Relaxed surfaces of CsAs2Ru4Ge2Y (P4/mmm)

Miller indices refer to the conventional cell with roughly a = 4.2 Å, c = 12.0 Å. A slab's termination, or an adsorbate's site, needn't be the most stable one. Unless it was free, the lattice is the bulk crystal's, which may come from another functional.

A (001) slab with Cs beyond the crystal's formula (As2Cs2Ge2Ru4Y), relaxed in r2SCAN:
11
Lattice="4.208 0 0 0 4.208 0 0 0 28.3986" pbc="T T F"
Cs 0 0 8.502
As 2.104 2.104 10.555
Ru 2.104 0 11.748
Ru 0 2.104 11.748
Ge 0 0 12.935
Y 2.104 2.104 14.199
Ge 0 0 15.463
Ru 2.104 0 16.651
Ru 0 2.104 16.651
As 2.104 2.104 17.844
Cs 0 0 19.896
